Relaxed structures from a DFT study of Sn on Ga's site next to Zn on Ga's site in InGaZnO4 (P2/m)

They can include metastable forms and reference structures, such as a clean host or a free molecule. Learned potentials proposed many of the starting structures, and made any amorphous part.

A periodic cell (Ga22In24O96SnZn25, charge +1, net moment 1 μB), relaxed in HSE06:
168
Lattice="-9.4983 3.2922 -8.6329 -2.0037 -9.8765 8.6329 -7.7547 6.5843 8.6329" pbc="T T T"
O -11.475 4.946 -5.436
O -8.607 3.29 -5.298
In -10.481 -0.025 -4.257
In -7.617 1.649 -4.296
In -10.491 3.314 -4.269
O -6.612 -0.004 -3.286
O -12.394 3.288 -3.301
O -9.533 -1.662 -3.166
O -9.554 1.646 -3.181
Zn -12.441 0.004 -1.313
Zn -6.788 0.001 -1.324
Ga -3.744 1.764 -1.275
Zn -12.446 3.294 -1.307
Zn -6.691 3.303 -1.322
Zn -12.445 6.595 -1.316
Ga -15.311 8.229 -1.257
Ga -9.554 -1.656 -1.22
Ga -9.566 1.65 -1.232
Ga -9.551 4.943 -1.234
O -10.462 -0.004 -1.053
O -4.739 0.107 -1.117
O -10.465 -3.298 -1.034
O -10.466 3.297 -1.046
O -7.708 -1.667 -0.919
O -13.465 1.647 -0.942
O -7.723 1.666 -0.935
O -13.461 4.944 -0.935
O -9.542 -4.924 0.937
O -9.545 -1.639 0.926
O -9.543 1.639 0.92
O -3.813 1.611 0.876
O -15.291 4.919 0.918
O -9.538 4.933 0.92
O -3.9 -1.583 0.962
O -12.54 0.01 1.035
O -6.785 0.007 1.002
O -12.541 3.29 1.03
O -6.785 3.289 1.032
O -12.546 6.585 1.045
O -15.301 8.228 0.952
O -12.548 -3.263 1.055
O -6.819 -3.294 1.08
O -0.989 0.096 1.083
Ga -7.703 -4.942 1.244
Sn -1.946 -1.644 1.201
Ga -13.452 1.649 1.245
Ga -7.707 1.655 1.245
Ga -13.449 4.934 1.228
Zn -10.563 -3.285 1.331
Zn -4.844 -3.33 1.271
Ga -13.456 -1.622 1.255
Ga -7.705 -1.648 1.253
Zn -10.566 0.001 1.33
Zn -10.562 3.29 1.302
Zn -10.502 -6.564 1.354
Zn -4.872 0.046 1.444
Zn -16.251 6.56 1.359
O -7.708 -4.946 3.193
O -13.452 -1.637 3.198
O -7.7 -1.62 3.192
O -1.942 -1.645 3.224
O -13.454 1.643 3.186
O -7.693 1.637 3.183
O -13.477 4.937 3.166
O -7.698 4.933 3.176
O -13.457 8.231 3.192
O -10.608 -3.293 3.315
O -4.84 -3.275 3.296
O -10.608 -0.008 3.31
O -16.354 3.29 3.324
O -10.599 3.274 3.279
O -4.844 3.281 3.304
O -16.341 6.583 3.347
O -10.591 6.606 3.275
O -4.859 0.012 3.371
In -12.498 6.578 4.248
In -6.756 -6.579 4.311
In -9.625 -4.932 4.324
In -3.876 -4.937 4.293
In -12.505 -3.279 4.32
In -6.751 -3.289 4.285
In -15.379 -1.642 4.312
In -9.632 -1.644 4.322
In -12.504 0.002 4.323
In -15.377 1.643 4.322
In -9.634 1.643 4.298
In -12.503 3.289 4.283
In -6.753 3.293 4.299
In -15.368 4.926 4.332
In -9.635 4.937 4.263
In -3.901 -1.654 4.373
In -6.769 0.006 4.364
In -3.88 1.659 4.365
O -8.646 -6.584 5.328
O -2.908 -6.588 5.317
O -14.402 -3.278 5.331
O -8.643 -3.287 5.311
O -2.899 -3.296 5.325
O -14.404 0 5.327
O -8.67 0.01 5.33
O -14.391 3.288 5.318
O -8.66 3.296 5.295
O -11.561 4.948 5.333
O -5.806 -8.242 5.449
O -5.799 -4.927 5.427
O -11.555 -1.646 5.445
O -17.309 1.636 5.448
O -11.551 1.648 5.43
O -11.556 -4.923 5.451
O -5.818 -1.652 5.45
O -5.814 1.661 5.453
Zn -2.928 -6.557 7.298
Zn -8.691 -3.289 7.297
Zn -14.446 -0.001 7.313
Zn -8.702 -0.003 7.321
Zn -8.669 3.245 7.255
Zn -14.442 3.267 7.302
Zn -11.549 4.823 7.284
Zn -8.67 6.61 7.254
Ga -5.796 -4.898 7.367
Ga -11.551 -1.654 7.39
Ga -5.811 -1.638 7.401
Ga -17.307 1.642 7.39
Ga -11.563 1.615 7.37
Ga -5.808 1.647 7.4
O -6.708 -6.535 7.589
O -12.471 -3.292 7.6
O -6.719 -3.281 7.597
O -18.215 -0.003 7.598
O -12.466 -0.019 7.599
O -6.721 0.004 7.577
O -6.714 3.293 7.601
O -3.935 -8.214 7.713
O -9.711 -4.931 7.7
O -3.965 -4.931 7.701
O -9.711 -1.654 7.699
O -15.479 -1.643 7.714
O -15.473 1.636 7.713
O -9.724 1.647 7.72
O -12.518 3.173 7.676
O -9.607 4.929 7.769
O -5.792 -4.935 9.575
O -11.535 -1.649 9.562
O -5.792 -1.645 9.557
O -11.525 1.617 9.641
O -8.786 -3.301 9.677
O -14.546 -0.003 9.682
O -8.778 -0.032 9.676
O -8.742 3.2 9.735
Ga -3.964 -8.171 9.896
Ga -9.699 -4.939 9.863
Zn -12.563 -3.291 9.924
Ga -9.7 -1.667 9.877
Ga -15.456 -1.645 9.87
Ga -9.702 1.576 9.914
Zn -6.817 -6.57 9.953
Zn -6.812 -3.29 9.956
Zn -12.568 -0.016 9.957
Zn -6.808 -0.011 9.975
O -9.697 -1.65 11.824
O -6.853 -3.291 11.945
O -9.68 1.636 11.856
O -12.618 -0.009 11.951
In -8.754 -3.297 12.936
In -11.623 -1.646 12.925
In -8.75 -0.013 12.969
O -10.664 -3.302 13.931
O -7.813 -4.943 14.066

A periodic cell (Ga22In24O96SnZn25), relaxed in HSE06:
168
Lattice="-9.4983 3.2922 -8.6329 -2.0037 -9.8765 8.6329 -7.7547 6.5843 8.6329" pbc="T T T"
O -11.429 4.951 -5.409
O -8.598 3.289 -5.293
In -10.482 -0.023 -4.252
In -7.616 1.642 -4.297
In -10.483 3.313 -4.253
O -6.639 -0.006 -3.313
O -12.406 3.285 -3.32
O -9.537 -1.663 -3.17
O -9.546 1.645 -3.172
Zn -12.445 0.003 -1.329
Zn -6.683 0.005 -1.323
Ga -3.81 1.656 -1.255
Zn -12.448 3.289 -1.33
Zn -6.682 3.286 -1.311
Zn -12.449 6.59 -1.321
Ga -15.314 8.233 -1.251
Ga -9.544 -1.653 -1.221
Ga -9.553 1.642 -1.225
Ga -9.548 4.94 -1.224
O -10.466 -0.007 -1.057
O -10.467 3.293 -1.052
O -10.466 -3.297 -1.04
O -4.756 0.093 -0.954
O -7.7 -1.649 -0.918
O -13.466 1.646 -0.937
O -7.713 1.649 -0.922
O -13.463 4.937 -0.939
O -9.539 -4.924 0.943
O -9.55 -1.642 0.925
O -9.552 1.64 0.916
O -15.288 4.919 0.916
O -9.541 4.934 0.918
O -15.3 8.229 0.944
O -12.539 0.012 1.041
O -3.769 1.686 0.997
O -12.542 3.289 1.029
O -6.789 3.289 1.046
O -12.547 6.584 1.03
O -12.529 -3.254 1.052
O -6.823 -3.296 1.08
O -3.871 -1.644 1.084
O -6.827 0.004 1.078
O -0.98 0.102 1.093
Sn -1.931 -1.645 1.207
Ga -13.453 1.65 1.241
Ga -7.711 1.65 1.245
Ga -13.448 4.933 1.229
Ga -7.702 -4.941 1.253
Zn -10.556 -3.283 1.34
Zn -4.846 -3.342 1.275
Ga -13.453 -1.622 1.253
Ga -7.708 -1.646 1.253
Zn -10.566 -0.001 1.33
Zn -4.849 0.054 1.276
Zn -10.566 3.288 1.304
Zn -10.501 -6.563 1.359
Zn -16.249 6.556 1.354
O -7.706 -4.954 3.201
O -13.452 -1.637 3.199
O -7.713 -1.647 3.201
O -1.903 -1.646 3.234
O -13.454 1.646 3.186
O -7.711 1.658 3.191
O -13.473 4.938 3.163
O -7.705 4.94 3.181
O -13.455 8.23 3.187
O -10.603 -3.295 3.326
O -4.856 -3.304 3.305
O -10.607 -0.01 3.312
O -4.859 0.017 3.307
O -16.357 3.292 3.319
O -10.597 3.268 3.278
O -4.858 3.309 3.321
O -16.356 6.584 3.333
O -10.596 6.606 3.276
In -6.751 -6.589 4.325
In -9.62 -4.938 4.333
In -3.879 -4.939 4.308
In -12.501 -3.279 4.335
In -6.752 -3.296 4.304
In -15.381 -1.64 4.324
In -9.626 -1.646 4.328
In -3.904 -1.644 4.303
In -12.504 0.005 4.321
In -6.757 0.006 4.304
In -15.377 1.647 4.321
In -9.633 1.644 4.307
In -3.881 1.652 4.307
In -12.501 3.295 4.29
In -6.758 3.296 4.312
In -15.37 4.932 4.325
In -9.645 4.939 4.273
In -12.501 6.58 4.289
O -8.646 -6.589 5.334
O -2.906 -6.588 5.324
O -14.408 -3.288 5.327
O -8.645 -3.294 5.325
O -2.907 -3.281 5.313
O -14.403 0.003 5.327
O -8.653 0.008 5.32
O -14.396 3.288 5.316
O -8.664 3.303 5.305
O -11.557 4.938 5.328
O -5.801 -8.236 5.435
O -5.803 -4.938 5.441
O -11.554 -1.642 5.449
O -5.811 -1.644 5.434
O -17.31 1.638 5.444
O -11.553 1.647 5.432
O -5.811 1.652 5.437
O -11.543 -4.924 5.465
Zn -2.948 -6.579 7.311
Zn -8.688 -3.296 7.31
Zn -14.446 0.005 7.317
Zn -8.697 -0.002 7.307
Zn -14.438 3.283 7.306
Zn -8.687 3.262 7.266
Zn -11.62 4.94 7.31
Zn -8.687 6.617 7.264
Ga -5.8 -4.93 7.383
Ga -11.552 -1.648 7.395
Ga -5.808 -1.644 7.378
Ga -17.308 1.647 7.389
Ga -11.566 1.638 7.377
Ga -5.807 1.643 7.379
O -6.706 -6.569 7.6
O -12.47 -3.291 7.596
O -6.712 -3.288 7.589
O -18.22 0.004 7.6
O -12.466 -0.01 7.596
O -6.717 -0.002 7.581
O -6.714 3.29 7.591
O -3.97 -8.225 7.717
O -9.706 -4.94 7.711
O -3.961 -4.931 7.702
O -9.709 -1.653 7.698
O -15.478 -1.641 7.707
O -15.474 1.643 7.708
O -9.721 1.642 7.711
O -12.512 3.202 7.674
O -9.626 4.94 7.778
O -5.79 -4.923 9.57
O -11.537 -1.651 9.556
O -5.793 -1.646 9.561
O -11.523 1.609 9.623
O -8.787 -3.3 9.678
O -14.547 -0.001 9.676
O -8.778 -0.033 9.677
O -8.734 3.192 9.718
Ga -3.951 -8.158 9.914
Ga -9.7 -4.943 9.869
Zn -12.568 -3.291 9.933
Ga -9.701 -1.665 9.88
Ga -15.455 -1.646 9.874
Ga -9.701 1.576 9.911
Zn -6.814 -6.562 9.963
Zn -6.811 -3.286 9.96
Zn -12.568 -0.016 9.96
Zn -6.806 -0.01 9.966
O -9.704 -1.648 11.825
O -6.856 -3.288 11.948
O -12.613 -0.003 11.947
O -9.686 1.637 11.853
In -8.76 -3.294 12.939
In -11.635 -1.644 12.94
In -8.754 -0.01 12.968
O -10.665 -3.299 13.937
O -7.819 -4.933 14.075

A periodic cell (Ga22In24O96SnZn25, charge +1, net moment 1 μB), relaxed in DD-r2SCAN (24.7% exact exchange):
168
Lattice="-9.4467 3.2725 -8.5453 -1.9887 -9.8174 8.5453 -7.7065 6.545 8.5453" pbc="T T T"
O -11.414 4.914 -5.382
O -8.561 3.269 -5.248
In -7.575 1.636 -4.254
In -10.423 -0.027 -4.213
In -10.432 3.293 -4.224
O -6.576 -0.005 -3.253
O -12.322 3.267 -3.258
O -9.48 -1.654 -3.131
O -9.5 1.634 -3.145
Zn -12.368 0.001 -1.29
Zn -6.757 -0.003 -1.306
Ga -3.72 1.756 -1.256
Zn -12.372 3.272 -1.28
Zn -6.651 3.281 -1.301
Zn -12.372 6.555 -1.292
Ga -9.502 -1.649 -1.203
Ga -9.514 1.638 -1.214
Ga -9.498 4.912 -1.216
Ga -15.225 8.178 -1.237
O -4.713 0.101 -1.121
O -10.405 -3.28 -1.019
O -10.401 -0.006 -1.038
O -10.404 3.276 -1.031
O -7.667 -1.662 -0.91
O -13.39 1.635 -0.934
O -7.681 1.655 -0.927
O -13.385 4.914 -0.927
O -9.485 -4.896 0.928
O -9.487 -1.631 0.919
O -3.88 -1.568 0.941
O -9.485 1.626 0.912
O -3.791 1.594 0.859
O -15.201 4.887 0.91
O -9.48 4.902 0.913
O -15.212 8.178 0.942
O -12.475 -3.245 1.042
O -12.467 0.008 1.02
O -6.74 0.005 0.984
O -12.469 3.268 1.015
O -6.743 3.267 1.019
O -12.474 6.544 1.031
O -6.779 -3.275 1.068
O -0.985 0.095 1.07
Ga -7.656 -4.914 1.226
Ga -13.376 -1.615 1.237
Ga -7.657 -1.639 1.235
Sn -1.936 -1.635 1.188
Ga -13.372 1.637 1.228
Ga -7.658 1.643 1.226
Ga -13.369 4.903 1.21
Zn -10.445 -6.526 1.33
Zn -10.504 -3.267 1.31
Zn -4.817 -3.309 1.252
Zn -10.506 -0.001 1.309
Zn -10.501 3.268 1.28
Zn -16.161 6.52 1.335
Zn -4.845 0.046 1.437
O -7.645 1.623 3.147
O -13.397 4.904 3.13
O -7.65 4.901 3.141
O -7.662 -4.918 3.158
O -13.373 -1.628 3.163
O -7.652 -1.608 3.157
O -1.933 -1.637 3.194
O -13.375 1.631 3.151
O -10.537 3.252 3.242
O -10.529 6.565 3.237
O -13.378 8.182 3.155
O -10.546 -3.275 3.278
O -4.808 -3.253 3.258
O -10.546 -0.01 3.273
O -4.829 0.009 3.346
O -16.258 3.269 3.286
O -4.813 3.256 3.268
O -16.249 6.543 3.307
In -3.852 -4.909 4.247
In -6.711 -3.271 4.238
In -12.429 3.268 4.242
In -9.578 4.906 4.219
In -12.425 6.537 4.201
In -6.715 -6.542 4.268
In -9.568 -4.905 4.28
In -12.432 -3.262 4.275
In -15.289 -1.634 4.269
In -9.574 -1.637 4.278
In -3.877 -1.646 4.34
In -12.43 0.001 4.281
In -6.729 0.004 4.326
In -15.287 1.631 4.279
In -9.577 1.631 4.253
In -3.856 1.648 4.33
In -6.711 3.271 4.254
In -15.278 4.897 4.286
O -8.608 3.274 5.243
O -2.89 -6.55 5.266
O -8.594 -6.547 5.276
O -14.315 -3.258 5.282
O -8.59 -3.269 5.26
O -2.88 -3.282 5.277
O -14.319 -0.001 5.277
O -8.62 0.008 5.282
O -14.307 3.267 5.266
O -11.493 4.918 5.281
O -5.772 -8.196 5.397
O -11.487 -4.894 5.399
O -5.764 -4.898 5.374
O -11.487 -1.639 5.393
O -5.786 -1.647 5.402
O -17.208 1.623 5.396
O -11.481 1.636 5.379
O -5.781 1.652 5.405
Zn -2.906 -6.517 7.232
Zn -8.636 -3.273 7.231
Zn -14.358 -0.002 7.248
Zn -14.356 3.246 7.234
Zn -8.614 3.221 7.187
Zn -11.477 4.785 7.217
Zn -8.615 6.57 7.186
Ga -5.762 -4.87 7.298
Ga -11.483 -1.646 7.321
Ga -5.778 -1.632 7.335
Zn -8.647 -0.006 7.256
Ga -17.206 1.631 7.322
Ga -11.494 1.602 7.303
Ga -5.774 1.635 7.334
O -6.666 -6.497 7.514
O -12.395 -3.275 7.527
O -6.678 -3.264 7.527
O -18.107 -0.004 7.526
O -12.391 -0.022 7.527
O -6.68 0.002 7.504
O -6.674 3.272 7.531
O -3.907 -8.166 7.633
O -9.653 -4.905 7.621
O -3.941 -4.904 7.624
O -15.388 -1.634 7.635
O -9.654 -1.647 7.621
O -15.382 1.626 7.634
O -9.666 1.634 7.644
O -12.445 3.149 7.6
O -9.547 4.897 7.684
O -5.754 -4.909 9.48
O -11.464 -1.64 9.466
O -5.753 -1.637 9.462
O -11.453 1.608 9.543
O -8.732 -3.283 9.576
O -14.459 -0.003 9.579
O -8.723 -0.035 9.574
O -8.689 3.18 9.632
Ga -3.938 -8.124 9.79
Zn -6.773 -6.535 9.845
Ga -9.637 -4.912 9.758
Zn -12.488 -3.273 9.815
Zn -6.771 -3.273 9.848
Ga -9.638 -1.659 9.771
Ga -15.362 -1.635 9.764
Zn -12.494 -0.017 9.847
Ga -9.64 1.564 9.806
Zn -6.767 -0.013 9.865
O -9.635 -1.641 11.701
O -9.619 1.625 11.732
O -6.809 -3.273 11.82
O -12.541 -0.01 11.825
In -8.698 -3.28 12.804
In -11.552 -1.638 12.793
In -8.695 -0.015 12.837
O -10.597 -3.284 13.79
O -7.763 -4.916 13.928

A periodic cell (Ga22In24O96SnZn25), relaxed in DD-r2SCAN (24.7% exact exchange):
168
Lattice="-9.4467 3.2725 -8.5453 -1.9887 -9.8174 8.5453 -7.7065 6.545 8.5453" pbc="T T T"
O -11.365 4.919 -5.359
O -8.552 3.268 -5.244
In -7.575 1.631 -4.255
In -10.423 -0.024 -4.207
In -10.424 3.293 -4.208
O -6.604 -0.007 -3.277
O -12.337 3.265 -3.283
O -9.483 -1.655 -3.135
O -9.492 1.634 -3.137
Zn -12.372 0.003 -1.306
Zn -6.645 0.003 -1.303
Zn -12.376 3.27 -1.308
Zn -6.642 3.264 -1.29
Zn -12.377 6.55 -1.301
Ga -9.492 -1.644 -1.204
Ga -9.5 1.631 -1.207
Ga -3.788 1.646 -1.235
Ga -9.495 4.91 -1.207
Ga -15.229 8.183 -1.233
O -10.406 -3.278 -1.027
O -10.406 -0.008 -1.044
O -10.407 3.273 -1.04
O -7.659 -1.64 -0.91
O -4.731 0.093 -0.944
O -13.391 1.636 -0.93
O -7.671 1.638 -0.914
O -13.387 4.908 -0.931
O -9.482 -4.894 0.932
O -9.493 -1.633 0.916
O -9.496 1.63 0.907
O -15.198 4.888 0.906
O -9.485 4.904 0.91
O -15.211 8.179 0.934
O -12.456 -3.234 1.037
O -12.466 0.011 1.025
O -3.746 1.675 0.986
O -12.469 3.269 1.014
O -6.75 3.269 1.031
O -12.475 6.545 1.016
O -6.785 -3.277 1.065
O -3.849 -1.635 1.07
O -6.788 0.003 1.063
O -0.974 0.101 1.076
Ga -7.656 -4.912 1.233
Ga -13.373 -1.613 1.233
Ga -7.662 -1.637 1.234
Sn -1.918 -1.636 1.192
Ga -13.374 1.64 1.222
Ga -7.665 1.64 1.225
Ga -13.368 4.903 1.211
Zn -10.443 -6.524 1.335
Zn -10.497 -3.264 1.317
Zn -4.82 -3.322 1.256
Zn -10.507 -0.001 1.308
Zn -4.823 0.053 1.257
Zn -10.507 3.268 1.282
Zn -16.157 6.516 1.33
O -13.375 1.635 3.15
O -13.393 4.907 3.128
O -7.659 4.91 3.145
O -7.66 -4.925 3.164
O -13.373 -1.628 3.163
O -7.668 -1.638 3.165
O -1.891 -1.637 3.203
O -7.665 1.647 3.155
O -10.536 3.248 3.242
O -10.535 6.566 3.239
O -13.376 8.181 3.151
O -10.54 -3.276 3.288
O -4.827 -3.284 3.267
O -10.544 -0.011 3.275
O -4.83 0.016 3.269
O -16.262 3.271 3.28
O -4.829 3.288 3.282
O -16.262 6.544 3.295
In -12.428 3.274 4.248
In -9.588 4.908 4.23
In -12.427 6.54 4.247
In -6.71 -6.55 4.28
In -9.563 -4.909 4.288
In -3.855 -4.91 4.262
In -12.427 -3.26 4.29
In -6.713 -3.277 4.26
In -15.291 -1.631 4.279
In -9.57 -1.637 4.284
In -3.88 -1.635 4.261
In -12.43 0.005 4.276
In -6.717 0.005 4.259
In -15.287 1.636 4.276
In -9.576 1.633 4.263
In -3.857 1.642 4.262
In -6.718 3.276 4.266
In -15.28 4.902 4.279
O -8.595 -6.55 5.283
O -2.888 -6.549 5.272
O -14.323 -3.269 5.275
O -8.594 -3.275 5.274
O -2.89 -3.263 5.263
O -14.318 0.002 5.276
O -8.602 0.007 5.27
O -14.312 3.268 5.265
O -8.611 3.282 5.253
O -11.488 4.908 5.278
O -5.766 -8.186 5.383
O -11.474 -4.894 5.412
O -5.768 -4.909 5.388
O -11.486 -1.632 5.396
O -5.777 -1.635 5.381
O -17.209 1.627 5.391
O -11.484 1.636 5.38
O -5.776 1.641 5.384
Zn -2.926 -6.539 7.244
Zn -8.633 -3.278 7.243
Zn -14.358 0.005 7.25
Zn -8.642 -0.004 7.24
Zn -8.633 3.24 7.198
Zn -14.352 3.264 7.239
Zn -11.553 4.91 7.244
Zn -8.633 6.579 7.197
Ga -5.766 -4.901 7.314
Ga -11.485 -1.639 7.325
Ga -5.774 -1.635 7.309
Ga -17.208 1.636 7.319
Ga -11.497 1.627 7.309
Ga -5.772 1.632 7.309
O -6.664 -6.53 7.526
O -12.395 -3.272 7.521
O -6.67 -3.269 7.515
O -18.112 0.003 7.526
O -12.391 -0.011 7.523
O -6.675 -0.002 7.507
O -6.673 3.269 7.518
O -3.944 -8.175 7.639
O -9.649 -4.912 7.631
O -3.938 -4.902 7.623
O -15.388 -1.632 7.627
O -9.652 -1.644 7.618
O -15.383 1.633 7.628
O -9.663 1.63 7.633
O -12.438 3.182 7.597
O -9.569 4.91 7.691
O -5.752 -4.894 9.473
O -11.466 -1.642 9.46
O -5.755 -1.637 9.464
O -11.451 1.6 9.525
O -8.733 -3.281 9.576
O -14.46 -0.002 9.573
O -8.724 -0.035 9.574
O -8.68 3.172 9.614
Ga -3.923 -8.109 9.805
Ga -9.639 -4.914 9.763
Zn -12.494 -3.272 9.824
Zn -6.77 -3.267 9.849
Ga -9.64 -1.656 9.773
Ga -15.361 -1.637 9.768
Zn -12.494 -0.016 9.849
Ga -9.639 1.565 9.802
Zn -6.773 -6.524 9.852
Zn -6.765 -0.011 9.855
O -9.642 -1.638 11.7
O -9.625 1.627 11.728
O -6.812 -3.269 11.822
O -12.536 -0.003 11.821
In -8.704 -3.276 12.807
In -11.563 -1.635 12.807
In -8.698 -0.011 12.835
O -10.598 -3.279 13.796
O -7.77 -4.904 13.934

A periodic cell (Ga22In24O96SnZn25), relaxed in r2SCAN:
168
Lattice="-9.5138 3.2959 -8.5977 -2.0024 -9.8877 8.5977 -7.7605 6.5918 8.5977" pbc="T T T"
O -11.447 4.954 -5.395
O -8.613 3.291 -5.282
In -7.628 1.643 -4.281
In -10.497 -0.025 -4.232
In -10.498 3.317 -4.233
O -6.651 -0.008 -3.29
O -12.425 3.289 -3.295
O -9.549 -1.668 -3.152
O -9.559 1.646 -3.153
Zn -12.46 0.003 -1.311
Zn -6.691 0.003 -1.308
Zn -12.463 3.293 -1.312
Zn -6.69 3.288 -1.295
Zn -12.464 6.598 -1.306
Ga -9.559 -1.656 -1.208
Ga -9.568 1.643 -1.211
Ga -3.817 1.657 -1.237
Ga -9.563 4.946 -1.211
Ga -15.337 8.241 -1.236
O -10.485 -3.302 -1.027
O -10.484 -0.008 -1.046
O -10.485 3.297 -1.042
O -7.709 -1.651 -0.913
O -4.767 0.09 -0.946
O -13.482 1.647 -0.933
O -7.722 1.649 -0.917
O -13.478 4.943 -0.934
O -9.552 -4.929 0.936
O -9.563 -1.645 0.92
O -9.566 1.642 0.911
O -15.308 4.923 0.91
O -9.554 4.939 0.914
O -15.32 8.237 0.936
O -12.539 -3.258 1.039
O -12.549 0.011 1.026
O -3.776 1.688 0.985
O -12.552 3.293 1.015
O -6.792 3.292 1.032
O -12.558 6.591 1.017
O -6.827 -3.3 1.067
O -3.884 -1.647 1.068
O -6.83 0.003 1.065
O -0.974 0.105 1.075
Ga -7.708 -4.947 1.237
Ga -13.466 -1.624 1.237
Ga -7.715 -1.648 1.238
Sn -1.933 -1.648 1.196
Ga -13.467 1.651 1.226
Ga -7.718 1.651 1.229
Ga -13.462 4.938 1.215
Zn -10.515 -6.571 1.341
Zn -10.57 -3.288 1.322
Zn -4.853 -3.348 1.262
Zn -10.58 -0.002 1.313
Zn -4.856 0.054 1.263
Zn -10.58 3.291 1.288
Zn -16.27 6.563 1.335
O -13.488 4.942 3.144
O -7.714 -4.961 3.181
O -13.468 -1.639 3.179
O -7.722 -1.649 3.182
O -1.906 -1.649 3.225
O -13.47 1.647 3.166
O -7.72 1.659 3.171
O -7.714 4.945 3.161
O -13.471 8.239 3.168
O -10.614 -3.299 3.301
O -4.86 -3.308 3.28
O -10.618 -0.011 3.288
O -4.863 0.016 3.281
O -16.376 3.295 3.293
O -10.61 3.272 3.256
O -4.862 3.312 3.295
O -16.377 6.591 3.308
O -10.609 6.613 3.254
In -6.757 -6.597 4.308
In -9.63 -4.944 4.314
In -3.882 -4.946 4.289
In -12.515 -3.283 4.315
In -6.76 -3.301 4.286
In -15.398 -1.642 4.306
In -9.637 -1.649 4.311
In -3.908 -1.647 4.288
In -12.518 0.005 4.303
In -6.765 0.005 4.285
In -15.395 1.648 4.302
In -9.644 1.645 4.29
In -3.884 1.654 4.289
In -12.515 3.298 4.274
In -6.765 3.3 4.293
In -15.387 4.937 4.305
In -9.655 4.943 4.257
In -12.514 6.587 4.273
O -8.656 -6.597 5.322
O -2.908 -6.596 5.311
O -14.424 -3.292 5.314
O -8.654 -3.298 5.313
O -2.911 -3.287 5.303
O -14.42 0.002 5.315
O -8.662 0.007 5.308
O -14.413 3.291 5.304
O -8.672 3.305 5.292
O -11.569 4.943 5.318
O -5.806 -8.246 5.419
O -11.554 -4.928 5.448
O -5.807 -4.944 5.424
O -11.566 -1.644 5.432
O -5.818 -1.647 5.417
O -17.329 1.638 5.427
O -11.565 1.648 5.417
O -5.816 1.653 5.42
Zn -8.694 3.262 7.246
Zn -8.694 6.627 7.244
Zn -2.947 -6.586 7.29
Zn -8.695 -3.301 7.291
Zn -14.46 0.005 7.297
Zn -8.703 -0.005 7.287
Zn -14.453 3.288 7.286
Zn -11.638 4.945 7.292
Ga -5.807 -4.936 7.363
Ga -11.567 -1.65 7.373
Ga -5.815 -1.646 7.358
Ga -17.329 1.648 7.368
Ga -11.58 1.64 7.359
Ga -5.814 1.644 7.357
O -6.717 -6.577 7.576
O -12.488 -3.295 7.573
O -6.723 -3.292 7.566
O -18.244 0.003 7.578
O -12.484 -0.011 7.573
O -6.728 -0.002 7.559
O -12.529 3.208 7.648
O -6.725 3.293 7.569
O -3.969 -8.233 7.688
O -9.714 -4.947 7.68
O -3.962 -4.938 7.673
O -9.717 -1.656 7.668
O -15.493 -1.643 7.676
O -15.488 1.645 7.677
O -9.728 1.641 7.682
O -9.638 4.946 7.729
O -5.795 -4.929 9.527
O -11.549 -1.653 9.516
O -5.798 -1.649 9.518
O -8.789 -3.305 9.629
O -14.556 -0.002 9.626
O -8.78 -0.035 9.627
O -11.536 1.61 9.577
O -8.733 3.192 9.665
Ga -9.706 -4.949 9.82
Ga -9.706 -1.668 9.828
Ga -15.467 -1.649 9.824
Ga -3.95 -8.167 9.86
Zn -6.821 -6.57 9.91
Zn -12.581 -3.296 9.882
Zn -6.817 -3.29 9.907
Zn -12.582 -0.017 9.907
Zn -6.811 -0.011 9.912
Ga -9.707 1.576 9.857
O -9.711 -1.65 11.769
O -9.694 1.639 11.796
O -6.859 -3.292 11.888
O -12.624 -0.003 11.886
In -8.765 -3.299 12.885
In -11.645 -1.647 12.886
In -8.759 -0.012 12.913
O -10.672 -3.303 13.888
O -7.823 -4.939 14.022
